Relaxed structures from a DFT study of the I2 stacking fault on (0001) in a random hcp Ru0.833Ta0.167 alloy

They can include metastable forms and reference structures, such as a clean host or a free molecule. Learned potentials proposed many of the starting structures, and made any amorphous part.

The alloy (Ru60Ta12), relaxed in r2SCAN:
72
Lattice="8.2282 -4.7506 0 0 9.5011 0 -1.3714 -0.7918 13.1716" pbc="T T T"
Ru 5.455 4.718 1.017
Ru 2.731 4.796 1.034
Ru 4.108 -2.387 1.143
Ru 5.516 -0.022 1.144
Ta 0.064 0.107 1.086
Ru 4.137 2.335 1.077
Ru 1.318 2.39 1.058
Ru 1.442 7.091 1.128
Ru 6.781 -2.327 1.151
Ru 2.77 0.039 1.181
Ta 6.899 2.328 1.169
Ru -0.009 4.697 1.153
Ta 2.674 3.103 3.112
Ta 4.208 5.585 3.228
Ru 6.88 -3.942 3.321
Ru 2.705 -1.598 3.291
Ru 5.495 -1.576 3.325
Ru 4.122 0.774 3.294
Ru 5.484 3.143 3.335
Ru -0.058 3.16 3.305
Ru 1.373 5.536 3.286
Ru 0.015 7.911 3.323
Ru 1.389 0.754 3.375
Ru 6.856 0.79 3.358
Ru -0.039 0.003 5.429
Ru 2.745 -0.028 5.431
Ru 6.882 2.341 5.446
Ru 1.377 2.4 5.446
Ru -0.035 4.719 5.445
Ru 4.12 -2.358 5.484
Ru 6.863 -2.399 5.469
Ru 5.499 -0.002 5.493
Ta 4.161 2.349 5.496
Ru 5.508 4.773 5.522
Ru 1.374 7.15 5.506
Ta 2.671 4.83 5.598
Ta 1.376 0.806 7.545
Ru 2.773 -1.63 7.615
Ru -0.022 7.915 7.621
Ru 6.885 -3.952 7.67
Ru 5.515 -1.632 7.672
Ru 6.907 0.798 7.674
Ru -0.014 3.165 7.668
Ru 2.75 3.17 7.747
Ru 5.534 3.177 7.671
Ru 1.374 5.521 7.661
Ru 4.139 5.553 7.712
Ta 4.246 0.734 7.842
Ta 1.352 7.05 9.728
Ru 4.127 -2.364 9.831
Ru 6.854 -2.356 9.817
Ru 4.116 2.433 9.82
Ru -0.021 4.712 9.838
Ru 2.772 4.774 9.848
Ru 5.471 4.752 9.842
Ru 2.706 -0.023 9.874
Ru 5.546 -0.048 9.885
Ru 6.816 2.342 9.851
Ru 1.37 2.378 9.888
Ta -0.052 0.04 10.001
Ta 4.073 0.874 11.931
Ru 6.779 -3.857 12.026
Ru 6.927 0.808 12.014
Ru -0.036 3.153 11.988
Ru 5.484 3.23 11.995
Ru 2.722 3.252 12.037
Ru 1.34 5.544 12.024
Ru 4.158 5.502 11.991
Ru 5.493 -1.567 12.079
Ru 1.301 0.865 12.108
Ru -0.067 7.856 12.069
Ta 2.676 -1.641 12.158

The alloy (Ru60Ta12), relaxed in r2SCAN:
72
Lattice="8.2282 -4.7506 0 0 9.5011 0 0 -1.5835 13.1573" pbc="T T T"
Ru 6.846 -3.881 1.012
Ta 1.482 0.873 1.046
Ru 5.413 3.226 1.008
Ru 2.742 3.271 1.015
Ru 1.381 5.501 1.046
Ru 4.126 5.599 0.995
Ru 2.721 -1.682 1.14
Ru 5.466 -1.638 1.089
Ru 8.192 -1.526 1.057
Ru 4.205 0.734 1.07
Ru 6.862 0.752 1.105
Ta 8.096 3.098 1.137
Ta 3.955 2.249 3.101
Ta 5.625 4.784 3.166
Ru 4.078 -2.38 3.318
Ru 6.892 -2.387 3.313
Ru 5.504 -0.106 3.296
Ru 2.721 4.743 3.325
Ru 0.02 4.781 3.322
Ru 1.36 7.082 3.341
Ru 2.755 -0.121 3.381
Ru 0.054 0.006 3.354
Ru 6.803 2.33 3.359
Ru 1.271 2.434 3.354
Ru 8.225 -3.193 5.491
Ru 5.489 -3.149 5.516
Ru 1.342 -0.808 5.484
Ru 4.123 -0.805 5.451
Ru 6.878 -0.792 5.518
Ta 5.515 1.542 5.495
Ru 2.739 1.599 5.455
Ru 1.338 3.936 5.475
Ta 4.074 4.037 5.547
Ru 6.873 3.963 5.522
Ru 0.014 6.296 5.508
Ru 2.741 6.358 5.518
Ru 4.145 -2.413 7.604
Ru 6.886 -2.425 7.633
Ta 2.742 0.011 7.558
Ru 1.355 2.385 7.648
Ru 2.759 4.718 7.643
Ru 0.055 4.757 7.639
Ru 1.355 7.12 7.624
Ru 0.017 0.003 7.683
Ru 4.126 2.385 7.724
Ru 6.898 2.395 7.676
Ru 5.505 4.749 7.683
Ta 5.628 -0.048 7.859
Ta 2.723 6.24 9.716
Ru 8.22 -3.137 9.838
Ru 5.493 -3.151 9.85
Ru 4.1 -0.819 9.881
Ru 6.932 -0.85 9.893
Ru 2.738 1.618 9.877
Ru 8.174 1.554 9.873
Ru 5.475 1.652 9.864
Ru 1.352 3.922 9.884
Ru 4.141 3.974 9.861
Ru 6.834 3.974 9.868
Ta 1.317 -0.745 10.022
Ru 6.846 -2.378 12.039
Ru 2.768 0.094 12.038
Ta 5.591 0.107 12.027
Ru 1.335 2.365 12.016
Ru 4.079 2.431 12.004
Ru 6.879 2.442 11.992
Ru 0.06 4.752 12.017
Ru 2.739 4.765 12.049
Ru 5.476 4.76 11.996
Ru 8.197 -4.679 12.057
Ta 4.034 -2.351 12.136
Ru 1.323 7.11 12.059

The alloy (Ru60Ta12), relaxed in r2SCAN:
72
Lattice="8.2282 -4.7506 0 0 9.5011 0 1.3714 -0.7918 13.1535" pbc="T T T"
Ru 5.474 -1.575 1.027
Ta 1.397 0.822 1.018
Ru 2.716 3.194 1.034
Ru 5.416 3.183 1.045
Ru 6.826 5.542 1.039
Ru 4.113 5.575 1.009
Ru 8.212 -1.564 1.086
Ru 4.125 0.827 1.122
Ru 6.859 0.758 1.056
Ta 8.119 3.096 1.099
Ru 1.402 5.524 1.085
Ru 2.732 7.871 1.135
Ta 5.524 -2.991 3.181
Ru 4.06 -0.729 3.207
Ru 5.502 1.529 3.196
Ru 8.306 1.544 3.236
Ru 1.328 3.928 3.214
Ta 4.058 3.868 3.238
Ru 8.23 -3.2 3.279
Ru 6.908 -0.737 3.28
Ru 2.74 1.56 3.299
Ru 6.836 4.027 3.331
Ru 2.69 6.301 3.252
Ru 1.358 8.655 3.326
Ru 5.478 -0.114 5.408
Ta 6.85 2.313 5.416
Ru 8.277 -4.739 5.483
Ru 4.1 -2.368 5.546
Ru 6.93 -2.321 5.531
Ru 2.685 -0.013 5.47
Ru 8.244 -0.032 5.525
Ru 1.408 2.34 5.518
Ru 4.054 2.355 5.487
Ru 2.695 4.723 5.516
Ru 1.391 7.096 5.486
Ta 5.498 4.848 5.585
Ru 5.52 -1.627 7.621
Ta 4.143 0.798 7.564
Ru 6.881 -3.972 7.732
Ru 8.253 -1.641 7.682
Ru 1.392 0.787 7.69
Ru 2.73 3.17 7.679
Ru 5.517 3.17 7.713
Ru 8.257 3.187 7.699
Ru 4.122 5.496 7.684
Ru 1.427 5.551 7.693
Ru 2.726 7.915 7.674
Ta 7.003 0.754 7.808
Ta 4.104 7.045 9.712
Ru 6.871 -2.364 9.836
Ru 1.377 2.401 9.831
Ru 8.285 -0.056 9.864
Ru 5.474 -0.022 9.863
Ru 4.113 2.408 9.867
Ru 6.835 2.435 9.869
Ru 2.735 4.709 9.874
Ru 5.51 4.752 9.866
Ru 8.208 4.76 9.859
Ru 1.305 7.091 9.853
Ta 2.682 0.049 10.018
Ru 8.248 -1.585 12.047
Ru 4.138 0.882 12.042
Ta 6.964 0.9 12.027
Ru 8.241 3.24 11.981
Ru 1.431 5.529 12.034
Ru 6.853 5.539 12.031
Ru 2.697 7.876 12.034
Ru 1.318 0.87 12.075
Ru 2.718 3.161 12.055
Ru 5.448 3.209 12.061
Ru 4.103 5.555 12.06
Ta 5.416 -1.549 12.157

The alloy (Ru60Ta12), relaxed in r2SCAN:
72
Lattice="8.2282 -4.7506 0 0 9.5011 0 -1.3714 0.7918 13.1575" pbc="T T T"
Ta 1.418 0.824 1.03
Ru 2.703 3.193 1.029
Ru 4.103 5.581 1.018
Ru 5.471 -1.594 1.077
Ru 6.866 0.751 1.112
Ru -0.019 3.2 1.113
Ru 5.429 3.155 1.063
Ru 1.404 5.52 1.117
Ru 6.834 5.549 1.052
Ta -0.074 7.835 1.084
Ru 4.141 0.796 1.166
Ru 2.756 7.867 1.151
Ta 4.025 3.891 3.147
Ta 5.564 -3.142 3.242
Ru 4.104 -0.805 3.242
Ru 0.026 1.594 3.243
Ru 5.493 1.565 3.224
Ru 6.865 -0.788 3.265
Ru 2.764 1.549 3.301
Ru 6.88 3.931 3.255
Ru 1.33 3.961 3.252
Ru 0.02 6.332 3.275
Ru 2.746 6.312 3.254
Ru 1.378 8.696 3.266
Ru 2.763 -1.56 5.423
Ru 5.498 -1.532 5.449
Ru 1.371 0.757 5.365
Ru 4.123 0.789 5.409
Ru 2.725 3.138 5.438
Ta 5.676 3.132 5.435
Ru -0.018 3.156 5.379
Ru 1.336 5.464 5.433
Ru 0.098 7.921 5.412
Ru 6.906 -3.905 5.506
Ru 6.851 0.728 5.451
Ta 4.006 5.569 5.649
Ru 2.812 -0.037 7.61
Ta 1.294 2.344 7.594
Ru -0.092 9.446 7.619
Ru 6.821 -2.391 7.685
Ru 5.523 -0.037 7.662
Ru 6.924 2.353 7.714
Ru -0.005 4.786 7.727
Ru 5.556 4.822 7.744
Ru 1.406 7.056 7.652
Ru 4.084 -2.334 7.765
Ta 4.186 2.382 7.769
Ru 2.688 4.781 7.751
Ta 1.386 8.658 9.674
Ru 5.446 -3.138 9.884
Ru 4.122 -0.767 9.872
Ru 6.858 -0.757 9.868
Ru 5.513 1.549 9.875
Ru 2.729 1.599 9.854
Ru 6.798 3.915 9.879
Ru 1.364 3.972 9.902
Ru 4.085 4.018 9.89
Ru 0.002 6.318 9.891
Ru 2.751 6.351 9.911
Ta -0.085 1.62 10.038
Ru 5.499 0.002 12.031
Ru 6.906 2.35 12.024
Ru 1.405 2.448 12.044
Ta 4.214 2.472 12.031
Ru -0.025 4.757 12.028
Ru 5.496 4.818 11.989
Ru 1.358 7.147 12.031
Ru -0.038 9.452 12.028
Ru 6.805 -2.296 12.068
Ta 2.685 0.023 12.143
Ru 2.709 4.785 12.06
Ru 4.112 7.124 12.053

The alloy (Ru60Ta12), relaxed in r2SCAN:
72
Lattice="8.2282 -4.7506 0 0 9.5011 0 0 1.5835 13.1683" pbc="T T T"
Ta 1.407 0.816 1.01
Ru 2.693 3.179 1.022
Ru 6.837 5.536 1.028
Ru 4.1 5.583 1.011
Ru 5.466 -1.59 1.074
Ru 8.203 -1.559 1.088
Ru 6.86 0.751 1.09
Ru 5.429 3.144 1.064
Ta 8.149 3.09 1.063
Ru 1.397 5.517 1.074
Ru 2.737 7.869 1.145
Ru 4.129 0.794 1.16
Ta 4.038 3.932 3.108
Ru 4.072 -0.805 3.224
Ru 5.491 1.565 3.229
Ru 1.302 3.953 3.247
Ta 5.602 6.406 3.23
Ru 6.879 -0.775 3.32
Ru 0.041 1.611 3.287
Ru 2.76 1.558 3.332
Ru 6.848 3.915 3.312
Ru 0.021 6.347 3.298
Ru 2.762 6.334 3.29
Ru 1.373 8.701 3.307
Ru 5.497 -1.524 5.448
Ru 1.335 0.788 5.38
Ru 4.12 0.774 5.403
Ru 6.875 0.802 5.439
Ru 2.764 3.225 5.391
Ru 1.352 5.53 5.423
Ru 0.016 7.903 5.401
Ru 0.015 3.148 5.456
Ta 5.526 3.116 5.5
Ru 6.871 5.555 5.475
Ru 2.744 7.947 5.457
Ta 4.051 5.648 5.616
Ta 2.734 1.679 7.448
Ru 4.131 -0.867 7.566
Ru 0.023 1.569 7.636
Ru 1.358 4.041 7.571
Ru 6.888 4.005 7.645
Ru 0.04 6.353 7.598
Ru 1.354 8.692 7.57
Ru 6.938 -0.868 7.65
Ru 4.105 3.979 7.738
Ru 2.679 6.359 7.685
Ru 5.566 6.353 7.659
Ta 5.577 1.433 7.831
Ta 2.741 -0.148 9.711
Ru 4.063 2.4 9.84
Ru 5.456 4.746 9.848
Ru 6.794 -2.37 9.887
Ru 5.539 -0.06 9.941
Ru 8.161 0.053 9.863
Ru 6.914 2.393 9.893
Ru 8.185 4.68 9.903
Ru 2.805 4.765 9.882
Ru 1.342 7.071 9.925
Ru 4.149 7.115 9.932
Ta 1.295 2.47 9.981
Ru 1.361 0.756 12.024
Ru 6.872 5.574 12.016
Ru 0.053 7.895 12.049
Ru 5.486 -1.609 12.096
Ru 8.192 -1.516 12.085
Ta 4.051 0.804 12.134
Ru 6.871 0.787 12.076
Ru 2.764 3.219 12.073
Ta 5.574 3.25 12.06
Ru 1.346 5.52 12.07
Ru 4.088 5.555 12.078
Ru 2.733 7.921 12.075

The alloy (Ru60Ta12), relaxed in r2SCAN:
72
Lattice="8.2282 -4.7506 0 0 9.5011 0 1.3714 0.7918 13.1575" pbc="T T T"
Ru 2.691 3.137 1.041
Ru 4.117 5.583 1.042
Ru 5.446 -1.581 1.079
Ru 8.202 -1.584 1.125
Ru 6.858 0.745 1.118
Ta 1.411 0.789 1.071
Ru 4.13 0.785 1.139
Ru 5.418 3.144 1.114
Ta 8.138 3.066 1.051
Ru 1.398 5.51 1.125
Ru 6.852 5.532 1.064
Ru 2.735 7.866 1.162
Ta 4.001 3.92 3.106
Ru 4.072 -0.808 3.226
Ru 5.482 1.554 3.232
Ru 1.297 3.945 3.249
Ta 5.587 6.394 3.196
Ru 8.263 -3.151 3.282
Ru 6.869 -0.784 3.284
Ru 2.762 1.541 3.345
Ru 8.248 1.586 3.301
Ru 6.857 3.923 3.313
Ru 2.74 6.337 3.279
Ru 1.373 8.689 3.312
Ru 1.345 0.798 5.409
Ru 4.113 0.766 5.411
Ru 8.252 3.143 5.428
Ru 2.734 3.183 5.433
Ru 5.483 -1.551 5.471
Ru 8.244 -1.598 5.483
Ru 6.867 0.806 5.463
Ta 5.534 3.145 5.452
Ru 1.339 5.512 5.458
Ru 6.883 5.562 5.52
Ru 2.749 7.952 5.502
Ta 4.043 5.62 5.6
Ru 8.252 -3.14 7.614
Ru 4.136 -0.822 7.583
Ru 6.894 -0.815 7.614
Ta 2.749 1.588 7.561
Ru 8.281 1.604 7.627
Ru 1.364 3.963 7.61
Ru 6.904 3.965 7.638
Ru 2.737 6.347 7.647
Ru 1.378 8.71 7.576
Ru 4.132 3.947 7.691
Ru 5.507 6.345 7.653
Ta 5.618 1.534 7.797
Ru 5.568 -1.572 9.743
Ru 8.247 3.146 9.75
Ru 8.204 -1.529 9.783
Ru 4.078 0.875 9.832
Ru 1.325 5.511 9.81
Ru 4.154 5.559 9.772
Ru 6.95 0.747 9.864
Ta 1.254 0.855 9.932
Ru 2.776 3.244 9.861
Ru 5.461 3.229 9.858
Ru 6.786 5.57 9.857
Ta 2.814 7.906 9.875
Ta 5.36 -0.055 12.028
Ru 4.082 2.401 11.99
Ru 8.157 4.824 12.011
Ru 6.897 -2.412 12.083
Ru 2.707 -0.015 12.062
Ru 8.274 -0.02 12.079
Ru 1.377 2.455 12.081
Ta 6.952 2.465 12.055
Ru 2.674 4.729 12.114
Ru 5.466 4.787 12.093
Ru 1.444 7.022 12.064
Ru 4.096 7.096 12.105

The alloy (Ru60Ta12), relaxed in r2SCAN:
72
Lattice="8.2287 -4.7508 0 0 9.5017 0 -1.3715 -0.7918 13.1585" pbc="T T T"
Ta 1.192 7.166 0.914
Ru 4.252 -2.369 1.086
Ru 5.532 -0.001 1.117
Ru 2.666 0.082 1.126
Ru 6.768 2.337 1.136
Ru 4.105 2.363 1.059
Ta 2.828 4.727 1.144
Ru 5.554 4.773 1.146
Ru 6.864 -2.389 1.16
Ru -0.003 0.067 1.173
Ru 1.355 2.354 1.154
Ru -0.033 4.746 1.192
Ta 2.764 -1.66 3.107
Ru 6.86 -3.936 3.343
Ru 5.518 -1.572 3.294
Ru 1.346 0.782 3.345
Ta 4.187 0.83 3.294
Ru 6.907 0.831 3.303
Ru 0.011 3.166 3.303
Ru 5.48 3.194 3.288
Ru 1.389 5.547 3.305
Ru 4.137 5.529 3.327
Ru -0.063 7.981 3.303
Ru 2.705 3.154 3.353
Ru 6.865 -2.368 5.422
Ru 1.36 2.385 5.446
Ru 2.731 4.762 5.422
Ta 1.213 7.15 5.425
Ru 2.732 -0.055 5.494
Ru -0.028 0.046 5.49
Ru 5.515 0.017 5.499
Ru 4.124 2.368 5.475
Ru 6.789 2.364 5.454
Ru -0.028 4.73 5.493
Ru 5.494 4.714 5.494
Ta 4.192 -2.376 5.583
Ru 6.833 -3.943 7.635
Ru 4.114 0.73 7.62
Ru 1.385 0.761 7.618
Ru -0.007 3.122 7.616
Ta 2.862 3.081 7.563
Ru 0.012 7.901 7.639
Ru 5.525 -1.6 7.735
Ru 6.837 0.813 7.666
Ru 5.555 3.187 7.708
Ru 4.148 5.529 7.717
Ru 2.744 -1.565 7.755
Ta 1.337 5.507 7.777
Ru 4.118 -2.373 9.809
Ru 6.869 -2.398 9.803
Ru 2.777 0.025 9.834
Ru 5.464 -0.002 9.802
Ru 4.149 2.345 9.84
Ru 6.855 2.364 9.803
Ta -0.004 -0.054 9.855
Ta 1.375 2.472 9.922
Ru -0.066 4.739 9.873
Ru 5.481 4.749 9.869
Ru 2.767 4.758 9.91
Ru 1.406 7.093 9.851
Ru 6.868 -3.965 12.045
Ru 4.11 0.849 12.006
Ru 6.826 0.822 11.956
Ru 2.88 3.162 12.04
Ru 5.49 3.176 12.01
Ru 1.353 5.47 11.96
Ru 4.136 5.492 12.044
Ru -0.043 7.94 12.015
Ta 2.578 -1.571 12.064
Ta 5.551 -1.581 12.054
Ru 1.351 0.886 12.098
Ru -0.059 3.167 12.067

The alloy (Ru60Ta12), relaxed in r2SCAN:
72
Lattice="8.2287 -4.7508 0 0 9.5017 0 0 -1.5836 13.1617" pbc="T T T"
Ta 4.157 5.404 0.918
Ru 1.374 0.847 1.028
Ru 6.887 0.816 1.027
Ru 2.724 3.125 1.044
Ru 8.125 3.165 1.025
Ru 6.876 -3.895 1.058
Ru 5.499 -1.633 1.118
Ru 8.207 -1.584 1.135
Ta 2.568 -1.52 1.13
Ru 4.101 0.853 1.071
Ru 5.493 3.094 1.087
Ru 1.292 5.561 1.06
Ta 4.197 -2.426 3.224
Ru 6.957 -2.399 3.278
Ta 5.55 0.113 3.262
Ru 1.37 2.334 3.319
Ru 4.063 2.449 3.318
Ru 6.883 2.417 3.301
Ru 0.074 4.726 3.32
Ru 5.54 4.687 3.297
Ru 2.744 4.763 3.254
Ru 1.294 7.147 3.312
Ru 0.015 0.035 3.368
Ru 2.7 0.003 3.361
Ru 4.102 4.007 5.425
Ru 1.348 -0.751 5.509
Ru 4.102 -0.818 5.498
Ru 6.861 -0.794 5.511
Ru 0.006 1.58 5.473
Ru 2.749 1.589 5.475
Ru 5.475 1.577 5.469
Ru 8.168 1.55 5.493
Ru 6.868 3.925 5.511
Ru 1.36 3.957 5.497
Ta 2.593 6.354 5.453
Ta 5.565 -3.189 5.615
Ta 4.233 2.306 7.547
Ru 8.206 -4.735 7.616
Ru 2.749 -0.03 7.622
Ru 5.492 -0.049 7.614
Ru 8.207 0.021 7.647
Ru 1.362 2.346 7.607
Ru 1.378 7.114 7.629
Ru 6.907 -2.369 7.732
Ru 6.921 2.388 7.691
Ru 5.519 4.734 7.707
Ru 4.112 -2.349 7.751
Ta 2.705 4.717 7.794
Ru 5.499 -3.163 9.779
Ru 4.161 -0.757 9.836
Ru 0.002 1.578 9.825
Ta 1.326 -0.859 9.873
Ru 6.846 -0.78 9.861
Ru 5.534 1.563 9.873
Ru 8.217 1.556 9.869
Ta 2.729 1.65 9.912
Ru 6.839 3.949 9.877
Ru 1.301 3.964 9.891
Ru 4.129 3.965 9.944
Ru 2.772 6.312 9.872
Ru 8.221 -4.77 12.045
Ta 6.947 -2.363 12.042
Ta 4.068 -2.332 11.982
Ru 5.494 0.019 12.01
Ru 4.138 2.336 12.003
Ru 6.845 2.411 12.045
Ru 2.735 4.732 11.984
Ru 5.522 4.764 12.008
Ru 2.702 0.011 12.076
Ru 1.383 2.397 12.091
Ru 0.019 4.792 12.054
Ru 1.354 7.129 12.062

The alloy (Ru60Ta12), relaxed in r2SCAN:
72
Lattice="8.2287 -4.7508 0 0 9.5017 0 1.3715 -0.7918 13.1504" pbc="T T T"
Ru 6.889 -3.964 1.018
Ru 5.493 3.195 1.018
Ru 5.509 -1.55 1.086
Ru 8.245 -1.592 1.101
Ru 1.371 0.825 1.066
Ru 4.11 0.809 1.102
Ru 6.831 0.768 1.054
Ru 2.748 3.163 1.071
Ru 8.157 3.151 1.077
Ru 1.354 5.537 1.054
Ta 4.177 5.543 1.072
Ta 2.609 7.969 1.126
Ru 8.276 -3.146 3.211
Ru 6.948 -0.774 3.198
Ru 8.307 1.548 3.223
Ru 2.688 1.577 3.228
Ru 1.393 3.929 3.228
Ru 6.879 4.041 3.23
Ru 5.532 6.287 3.245
Ta 4.234 -0.751 3.338
Ta 5.574 1.781 3.251
Ru 4.056 4.026 3.309
Ru 2.672 6.305 3.268
Ru 1.344 8.693 3.284
Ru 5.467 4.686 5.407
Ta 6.879 -2.349 5.455
Ru 2.691 0.024 5.531
Ru 8.225 0.046 5.525
Ru 5.471 0.062 5.516
Ru 1.36 2.348 5.485
Ru 4.029 2.365 5.475
Ru 6.944 2.352 5.485
Ru 2.684 4.659 5.512
Ru 8.206 4.721 5.538
Ta 3.975 7.038 5.495
Ru 1.33 7.154 5.479
Ta 5.593 3.051 7.544
Ru 4.12 0.756 7.627
Ru 2.754 -1.587 7.674
Ru 5.472 -1.568 7.725
Ru 8.248 -1.583 7.704
Ru 6.868 0.729 7.666
Ru 1.329 0.796 7.657
Ru 2.726 3.136 7.658
Ru 8.281 3.184 7.72
Ru 6.854 5.53 7.679
Ru 1.357 5.561 7.705
Ta 4.081 5.477 7.818
Ru 6.872 -2.381 9.755
Ru 8.212 -0.005 9.839
Ru 1.363 2.371 9.791
Ru 6.89 2.357 9.848
Ru 8.193 4.742 9.838
Ru 1.364 7.098 9.849
Ta 2.696 -0.075 9.85
Ru 5.516 0.035 9.85
Ta 4.117 2.443 9.911
Ru 2.668 4.746 9.892
Ru 5.514 4.755 9.941
Ru 4.136 7.102 9.873
Ta 5.461 -1.535 11.948
Ru 6.892 -3.957 12.023
Ta 8.337 -1.579 12.03
Ru 6.86 0.823 12.027
Ru 5.506 3.163 12.033
Ru 4.106 5.509 11.985
Ru 1.372 0.769 12.075
Ru 4.073 0.815 12.098
Ru 2.76 3.179 12.136
Ru 8.223 3.193 12.057
Ru 1.398 5.588 12.086
Ru 2.735 7.913 12.101

The alloy (Ru60Ta12), relaxed in r2SCAN:
72
Lattice="8.2287 -4.7508 0 0 9.5017 0 -1.3715 0.7918 13.1557" pbc="T T T"
Ta 2.511 7.91 1.026
Ru 6.891 -3.976 1.061
Ru 5.527 -1.54 1.086
Ru 1.364 0.839 1.102
Ru 4.079 0.797 1.084
Ru 6.847 0.774 1.092
Ru 2.734 3.164 1.093
Ru 5.49 3.166 1.058
Ru 1.337 5.507 1.08
Ta 4.192 5.519 1.097
Ru -0.097 7.909 1.097
Ru 0.009 3.149 1.156
Ru 5.521 -3.176 3.249
Ta 4.13 -0.837 3.201
Ru 6.889 -0.772 3.234
Ru 2.723 1.583 3.247
Ru 1.389 3.943 3.227
Ru 6.847 3.976 3.236
Ru 1.333 -0.751 3.251
Ru -0.001 1.598 3.256
Ta 5.552 1.645 3.283
Ru 4.096 3.949 3.256
Ru 2.774 6.335 3.262
Ru 0.056 6.37 3.253
Ru 4.182 5.531 5.347
Ru 1.381 0.834 5.418
Ru 2.795 3.1 5.383
Ru 0.077 3.168 5.436
Ru 1.309 5.475 5.391
Ru 6.906 5.474 5.406
Ru -0.051 7.886 5.414
Ru 4.083 0.756 5.452
Ru 6.937 0.838 5.476
Ru 5.438 3.187 5.488
Ta 5.654 -1.608 5.552
Ta 2.618 7.84 5.56
Ta 2.911 4.766 7.493
Ru 0.035 0.006 7.604
Ru 1.386 2.356 7.618
Ru -0.07 4.686 7.604
Ru 6.862 -2.398 7.703
Ru 4.121 -2.344 7.735
Ru 2.735 0.033 7.748
Ru 5.488 0.048 7.732
Ru 4.109 2.351 7.684
Ru 6.759 2.377 7.693
Ru 5.559 4.789 7.705
Ta 1.171 7.087 7.858
Ru 4.125 -0.787 9.823
Ru 6.866 -0.797 9.838
Ru 2.756 1.624 9.847
Ru 1.4 -0.805 9.901
Ta -0.024 1.53 9.862
Ru 5.467 1.592 9.899
Ru 4.152 3.947 9.885
Ru 6.846 3.939 9.871
Ta 1.392 4.059 9.868
Ru -0.094 6.325 9.946
Ru 5.462 6.314 9.881
Ru 2.757 6.35 9.924
Ta 2.714 0.056 11.95
Ru 4.14 -2.384 12.027
Ta 5.591 0.005 12.017
Ru 4.111 2.413 12.04
Ru 2.749 4.749 12.03
Ru 5.477 4.775 12.027
Ru 1.369 7.089 11.996
Ru 6.85 -2.391 12.09
Ru -0.034 0.025 12.051
Ru 1.323 2.41 12.09
Ru 6.868 2.427 12.074
Ru 0.008 4.748 12.111

The alloy (Ru60Ta12), relaxed in r2SCAN:
72
Lattice="8.2287 -4.7508 0 0 9.5017 0 0 1.5836 13.163" pbc="T T T"
Ru 5.484 3.168 1.037
Ru 6.893 5.537 1.044
Ta 2.486 7.906 1.018
Ru 5.539 -1.554 1.072
Ru 4.075 0.797 1.069
Ru 6.845 0.771 1.056
Ru 1.368 0.851 1.086
Ru 0.007 3.141 1.136
Ru 8.122 3.148 1.081
Ru 2.729 3.16 1.116
Ru 1.325 5.5 1.095
Ta 4.192 5.529 1.105
Ta 4.179 -0.832 3.12
Ru 6.891 -0.789 3.25
Ru 8.221 -3.143 3.289
Ru 2.723 1.581 3.288
Ta 5.559 1.668 3.273
Ru 1.376 3.949 3.254
Ru 4.067 3.954 3.308
Ru 6.85 3.994 3.264
Ru 2.764 6.336 3.277
Ru 5.522 6.302 3.301
Ru 0.053 6.356 3.279
Ru 1.287 8.774 3.258
Ru 8.218 -1.578 5.429
Ru 6.878 0.79 5.432
Ru 1.354 0.853 5.428
Ru 8.163 3.127 5.445
Ru 2.747 3.173 5.422
Ru 1.355 5.526 5.433
Ru 4.09 5.538 5.407
Ta 2.558 7.984 5.38
Ru 4.108 0.783 5.468
Ru 5.465 3.175 5.454
Ru 6.88 5.506 5.467
Ta 5.504 -1.639 5.591
Ru 8.196 -3.135 7.572
Ru 2.714 1.504 7.577
Ru 5.51 1.512 7.567
Ta 4.202 3.826 7.64
Ru 1.356 3.981 7.587
Ru 6.907 3.991 7.626
Ru 0.005 6.298 7.61
Ta 2.769 6.408 7.638
Ru 1.38 8.737 7.625
Ru 6.957 -0.816 7.665
Ru 4.127 -0.689 7.722
Ru 5.558 6.282 7.689
Ru 2.718 -0.119 9.823
Ru 5.533 -0.032 9.816
Ta 1.372 2.275 9.838
Ru 0.03 4.751 9.792
Ru 6.823 -2.364 9.9
Ru 4.178 2.374 9.857
Ru 6.858 2.408 9.896
Ru 5.562 4.743 9.92
Ru 8.182 4.709 9.902
Ru 1.291 7.147 9.91
Ru 4.158 7.191 9.932
Ta 2.762 4.8 10.018
Ta 4.073 0.833 11.944
Ru 5.516 -1.593 12.041
Ta 6.951 0.809 12.027
Ru 2.743 7.864 12.026
Ru 1.356 0.825 12.061
Ru 0.005 3.155 12.106
Ru 2.706 3.189 12.104
Ru 5.482 3.192 12.057
Ru 1.369 5.558 12.121
Ru 4.13 5.564 12.101
Ru 6.845 5.564 12.067
Ru 0.032 7.955 12.086
